Relaxed structures from a DFT study of a proton bound to N at the 180° domain wall on (10-10) in wurtzite AlN

They can include metastable forms and reference structures, such as a clean host or a free molecule. Learned potentials proposed many of the starting structures, and made any amorphous part.

The defect with the wall at one place (Al108HN108, charge +1), relaxed in r2SCAN+rVV10:
217
Lattice="9.9454 0 0 0 9.3111 0 -0.0006 1.5534 24.2525" pbc="T T T"
N 2.723 2.241 0.944
Al 4.643 2.241 0.947
N 7.696 2.241 0.941
Al 9.616 2.241 0.946
N 2.723 5.345 0.944
Al 4.643 5.345 0.947
N 7.696 5.345 0.941
Al 9.616 5.345 0.946
N 2.723 8.449 0.943
Al 4.643 8.449 0.947
N 7.696 8.449 0.941
Al 9.616 8.449 0.946
N 0.254 0.69 1.816
Al 2.141 0.69 1.804
N 5.227 0.69 1.815
Al 7.114 0.69 1.801
N 0.254 3.793 1.816
Al 2.141 3.793 1.804
N 5.227 3.793 1.815
Al 7.114 3.793 1.801
N 0.254 6.897 1.816
Al 2.141 6.897 1.804
N 5.227 6.897 1.815
Al 7.114 6.897 1.801
N 2.732 0.69 3.606
Al 4.627 0.69 3.604
N 7.705 0.69 3.603
Al 9.6 0.69 3.605
N 2.732 3.793 3.607
Al 4.627 3.793 3.603
N 7.706 3.793 3.603
Al 9.6 3.793 3.606
N 2.732 6.897 3.607
Al 4.627 6.897 3.603
N 7.706 6.897 3.603
Al 9.6 6.897 3.606
N 0.246 2.241 4.502
Al 2.144 2.241 4.494
N 5.218 2.242 4.498
Al 7.117 2.242 4.489
N 0.246 5.345 4.501
Al 2.144 5.345 4.495
N 5.219 5.345 4.496
Al 7.118 5.345 4.488
N 0.246 8.449 4.502
Al 2.144 8.449 4.494
N 5.218 8.449 4.498
Al 7.117 8.449 4.489
N 2.73 2.241 6.297
Al 4.627 2.242 6.281
N 7.703 2.242 6.291
Al 9.6 2.241 6.286
N 2.729 5.345 6.298
Al 4.626 5.345 6.278
N 7.705 5.345 6.289
Al 9.602 5.345 6.285
N 2.73 8.45 6.297
Al 4.627 8.448 6.281
N 7.703 8.448 6.291
Al 9.6 8.45 6.286
N 0.242 0.69 7.195
Al 2.139 0.69 7.183
N 5.214 0.69 7.183
Al 7.113 0.69 7.169
N 0.244 3.792 7.19
Al 2.14 3.792 7.183
N 5.216 3.796 7.182
Al 7.115 3.796 7.172
N 0.244 6.899 7.19
Al 2.14 6.899 7.183
N 5.216 6.895 7.182
Al 7.115 6.895 7.172
N 2.72 0.69 8.992
Al 4.615 0.69 8.958
N 7.702 0.69 8.974
Al 9.599 0.69 8.977
N 2.722 3.788 8.99
Al 4.619 3.804 8.956
N 7.704 3.797 8.975
Al 9.603 3.798 8.971
N 2.722 6.903 8.99
Al 4.619 6.887 8.956
N 7.704 6.894 8.975
Al 9.603 6.893 8.971
N 5.22 2.245 9.846
Al 7.106 2.245 9.832
N 5.22 8.446 9.846
Al 7.106 8.446 9.832
N 0.23 2.242 9.898
Al 2.133 2.236 9.885
N 0.241 5.346 9.879
Al 2.134 5.346 9.869
N 5.208 5.346 9.879
Al 7.109 5.345 9.861
N 0.23 8.449 9.898
Al 2.133 8.455 9.885
Al 4.674 2.336 11.612
Al 4.674 8.355 11.612
N 2.778 2.248 11.676
N 7.629 2.242 11.661
Al 9.511 2.296 11.652
N 2.722 5.346 11.673
Al 4.608 5.346 11.674
N 7.716 5.346 11.658
Al 9.603 5.346 11.671
N 2.778 8.443 11.676
N 7.629 8.45 11.661
Al 9.511 8.395 11.652
H 0.983 10.002 12.075
N 0.221 3.787 12.542
Al 2.146 3.786 12.54
Al 7.121 3.817 12.543
N 0.221 6.905 12.542
Al 2.146 6.906 12.54
Al 7.121 6.874 12.543
N 0.063 10.001 12.52
Al 7.068 10.001 12.528
N 5.214 3.818 12.552
N 5.214 6.873 12.552
N 5.013 10.001 12.578
Al 2.964 10.001 12.672
Al 0.334 3.794 14.426
N 2.253 3.793 14.413
Al 5.316 3.801 14.436
N 7.236 3.793 14.412
Al 0.334 6.898 14.426
N 2.253 6.899 14.413
Al 5.316 6.891 14.436
N 7.236 6.899 14.412
Al 0.405 10.001 14.395
N 2.312 10.001 14.399
N 7.206 10.001 14.383
Al 5.321 10.001 14.494
Al 7.823 2.239 15.272
N 9.716 2.221 15.267
Al 2.842 2.264 15.31
N 4.728 2.251 15.3
Al 2.836 5.346 15.283
N 4.726 5.346 15.293
Al 7.814 5.346 15.288
N 9.7 5.346 15.287
Al 2.842 8.428 15.31
N 4.728 8.441 15.3
Al 7.823 8.453 15.272
N 9.716 8.47 15.267
Al 0.349 2.239 17.086
N 2.245 2.241 17.082
Al 5.332 2.247 17.103
N 7.228 2.239 17.063
Al 0.354 5.346 17.089
N 2.249 5.346 17.075
Al 5.325 5.346 17.096
N 7.219 5.346 17.075
Al 5.332 8.445 17.103
Al 0.349 8.454 17.086
N 2.245 8.451 17.082
N 7.228 8.453 17.063
Al 2.834 3.797 17.982
N 4.733 3.795 17.976
Al 7.809 3.794 17.973
N 9.707 3.792 17.965
Al 2.834 6.895 17.982
N 4.733 6.897 17.976
Al 7.809 6.898 17.973
N 9.707 6.9 17.965
Al 2.837 10.002 17.983
N 4.737 10.002 17.972
Al 7.811 10.002 17.976
N 9.707 10.002 17.97
Al 0.346 3.793 19.77
N 2.245 3.795 19.765
Al 5.321 3.795 19.777
N 7.219 3.793 19.759
Al 0.346 6.899 19.77
N 2.245 6.898 19.765
Al 5.321 6.897 19.777
N 7.219 6.899 19.759
Al 0.348 10.002 19.773
N 2.247 10.002 19.766
Al 5.321 10.002 19.776
N 7.219 10.002 19.76
Al 2.837 2.243 20.661
N 4.732 2.243 20.66
Al 7.81 2.242 20.657
N 9.704 2.242 20.657
Al 2.836 5.346 20.661
N 4.731 5.346 20.661
Al 7.809 5.346 20.656
N 9.704 5.346 20.655
Al 2.837 8.45 20.661
N 4.732 8.45 20.66
Al 7.81 8.45 20.657
N 9.705 8.45 20.657
N 2.237 2.243 22.449
N 7.21 2.243 22.446
N 2.237 5.346 22.449
N 7.21 5.346 22.445
N 2.237 8.45 22.449
N 7.21 8.45 22.446
Al 0.349 2.243 22.461
Al 5.322 2.243 22.463
Al 0.349 5.346 22.46
Al 5.322 5.346 22.463
Al 0.35 8.45 22.461
Al 5.322 8.45 22.463
Al 2.82 3.795 23.319
N 4.74 3.795 23.322
Al 7.793 3.795 23.316
N 9.713 3.795 23.32
Al 2.82 6.898 23.319
N 4.74 6.898 23.322
Al 7.793 6.898 23.316
N 9.713 6.898 23.32
Al 2.82 10.002 23.319
N 4.74 10.002 23.322
Al 7.793 10.002 23.316
N 9.713 10.002 23.32

The defect with the wall at one place (Al108HN108, charge +1), relaxed in r2SCAN+rVV10:
217
Lattice="9.9454 0 0 0 9.3111 0 -0.0006 1.5534 24.2525" pbc="T T T"
N 2.724 2.241 0.941
Al 4.643 2.241 0.946
N 7.697 2.241 0.941
Al 9.616 2.241 0.945
N 2.724 5.345 0.941
Al 4.643 5.345 0.947
N 7.696 5.345 0.941
Al 9.616 5.345 0.946
N 2.724 8.448 0.941
Al 4.643 8.449 0.946
N 7.696 8.448 0.941
Al 9.616 8.448 0.946
N 0.255 0.689 1.813
Al 2.142 0.689 1.802
N 5.228 0.689 1.814
Al 7.115 0.689 1.802
N 0.255 3.793 1.812
Al 2.142 3.792 1.801
N 5.228 3.793 1.813
Al 7.115 3.792 1.802
N 0.255 6.896 1.814
Al 2.142 6.896 1.802
N 5.228 6.897 1.814
Al 7.115 6.896 1.803
N 2.735 0.687 3.603
Al 4.63 0.687 3.604
N 7.708 0.687 3.603
Al 9.602 0.687 3.603
N 2.735 3.79 3.602
Al 4.63 3.791 3.604
N 7.708 3.79 3.603
Al 9.602 3.79 3.602
N 2.735 6.894 3.603
Al 4.63 6.894 3.604
N 7.708 6.893 3.604
Al 9.603 6.893 3.604
N 0.249 2.239 4.498
Al 2.148 2.239 4.49
N 5.222 2.239 4.498
Al 7.12 2.239 4.491
N 0.249 5.34 4.498
Al 2.148 5.341 4.49
N 5.222 5.342 4.498
Al 7.12 5.341 4.491
N 0.249 8.446 4.497
Al 2.148 8.446 4.49
N 5.222 8.446 4.498
Al 7.12 8.445 4.49
N 2.736 2.238 6.29
Al 4.633 2.238 6.283
N 7.708 2.236 6.291
Al 9.605 2.236 6.281
N 2.735 5.339 6.289
Al 4.633 5.34 6.283
N 7.708 5.337 6.293
Al 9.605 5.334 6.282
N 2.735 8.444 6.29
Al 4.632 8.444 6.283
N 7.708 8.443 6.292
Al 9.605 8.443 6.28
N 0.249 0.685 7.183
Al 2.148 0.686 7.173
N 5.22 0.686 7.186
Al 7.117 0.685 7.173
N 0.249 3.783 7.195
Al 2.147 3.788 7.175
N 5.222 3.789 7.188
Al 7.12 3.786 7.181
N 0.25 6.887 7.178
Al 2.147 6.891 7.173
N 5.22 6.892 7.185
Al 7.117 6.89 7.174
Al 9.602 6.873 8.949
N 2.732 0.687 8.977
Al 4.631 0.688 8.967
N 7.706 0.682 8.977
Al 9.6 0.681 8.956
N 2.733 3.789 8.977
Al 4.634 3.79 8.97
N 7.711 3.782 8.986
Al 9.606 3.781 8.977
N 2.731 6.89 8.976
Al 4.628 6.888 8.966
N 7.706 6.888 8.978
N 0.247 8.435 9.846
Al 7.097 8.441 9.847
N 0.249 2.214 9.901
Al 2.151 2.24 9.857
N 5.226 2.237 9.875
Al 7.121 2.231 9.867
N 0.246 5.334 9.88
Al 2.146 5.34 9.864
N 5.219 5.34 9.876
Al 7.116 5.337 9.868
Al 2.151 8.443 9.856
N 5.211 8.444 9.868
Al 9.537 8.365 11.563
N 7.722 2.22 11.682
N 2.743 2.265 11.654
Al 4.647 2.256 11.657
Al 9.598 2.256 11.665
N 2.728 5.347 11.665
Al 4.631 5.343 11.663
N 7.71 5.339 11.67
Al 9.605 5.331 11.666
Al 4.64 8.437 11.656
N 7.68 8.445 11.658
N 2.736 8.451 11.659
Al 2.286 10.028 12.538
N 0.247 3.771 12.576
Al 2.148 3.804 12.563
N 5.223 3.795 12.565
Al 7.115 3.793 12.564
N 0.24 6.911 12.557
Al 2.15 6.895 12.552
N 5.212 6.894 12.564
Al 7.1 6.884 12.56
N 0.287 9.913 12.609
N 5.197 10.002 12.564
Al 7.089 9.994 12.561
H 0.544 9.082 13.171
N 2.73 6.909 14.347
N 7.704 6.908 14.35
N 2.74 10.015 14.35
N 2.734 3.805 14.351
Al 4.622 3.806 14.367
N 7.708 3.803 14.355
Al 9.592 3.817 14.379
Al 4.62 6.901 14.366
Al 9.585 6.903 14.369
Al 4.632 10.01 14.379
N 7.676 10.016 14.362
Al 9.513 10.064 14.519
N 0.238 2.278 15.249
Al 2.165 2.258 15.234
N 5.191 2.255 15.235
Al 7.095 2.27 15.236
N 0.235 5.365 15.225
Al 2.156 5.358 15.228
N 5.203 5.354 15.228
Al 7.12 5.355 15.229
Al 7.103 8.445 15.232
N 0.237 8.478 15.206
Al 2.175 8.46 15.233
N 5.194 8.453 15.231
Al 0.346 2.263 17.138
N 2.259 2.251 17.103
Al 5.299 2.251 17.124
N 7.221 2.252 17.1
Al 0.334 5.357 17.115
N 2.253 5.354 17.097
Al 5.305 5.354 17.115
N 7.226 5.355 17.098
Al 0.34 8.458 17.118
N 2.253 8.458 17.097
Al 5.303 8.456 17.121
N 7.225 8.458 17.097
Al 2.838 3.806 17.974
N 4.722 3.805 17.978
Al 7.805 3.804 17.972
N 9.694 3.81 17.979
Al 2.836 6.903 17.972
N 4.721 6.905 17.976
Al 7.806 6.906 17.97
N 9.695 6.91 17.969
Al 2.837 10.009 17.975
N 4.721 10.008 17.977
Al 7.803 10.011 17.971
N 9.695 10.012 17.966
Al 0.346 3.804 19.782
N 2.242 3.801 19.763
Al 5.32 3.801 19.78
N 7.215 3.801 19.763
Al 0.346 6.905 19.777
N 2.242 6.904 19.761
Al 5.319 6.904 19.779
N 7.216 6.904 19.761
Al 0.345 10.008 19.778
N 2.241 10.007 19.762
Al 5.32 10.007 19.78
N 7.216 10.008 19.761
Al 2.833 2.248 20.657
N 4.729 2.248 20.659
Al 7.805 2.249 20.657
N 9.701 2.249 20.657
Al 2.833 5.353 20.658
N 4.729 5.353 20.66
Al 7.805 5.353 20.657
N 9.701 5.355 20.659
Al 2.833 8.455 20.657
N 4.729 8.456 20.659
Al 7.805 8.456 20.657
N 9.701 8.457 20.657
N 2.236 2.246 22.447
N 7.208 2.246 22.447
N 2.236 5.35 22.447
N 7.208 5.35 22.447
N 2.236 8.453 22.447
N 7.208 8.454 22.447
Al 0.348 2.246 22.462
Al 5.321 2.246 22.462
Al 0.348 5.351 22.463
Al 5.321 5.35 22.463
Al 0.348 8.454 22.462
Al 5.321 8.454 22.463
Al 2.82 3.798 23.317
N 4.739 3.798 23.32
Al 7.792 3.798 23.316
N 9.712 3.798 23.319
Al 2.82 6.902 23.317
N 4.739 6.902 23.321
Al 7.792 6.902 23.317
N 9.712 6.903 23.32
Al 2.819 10.005 23.317
N 4.739 10.005 23.32
Al 7.792 10.005 23.317
N 9.712 10.005 23.319
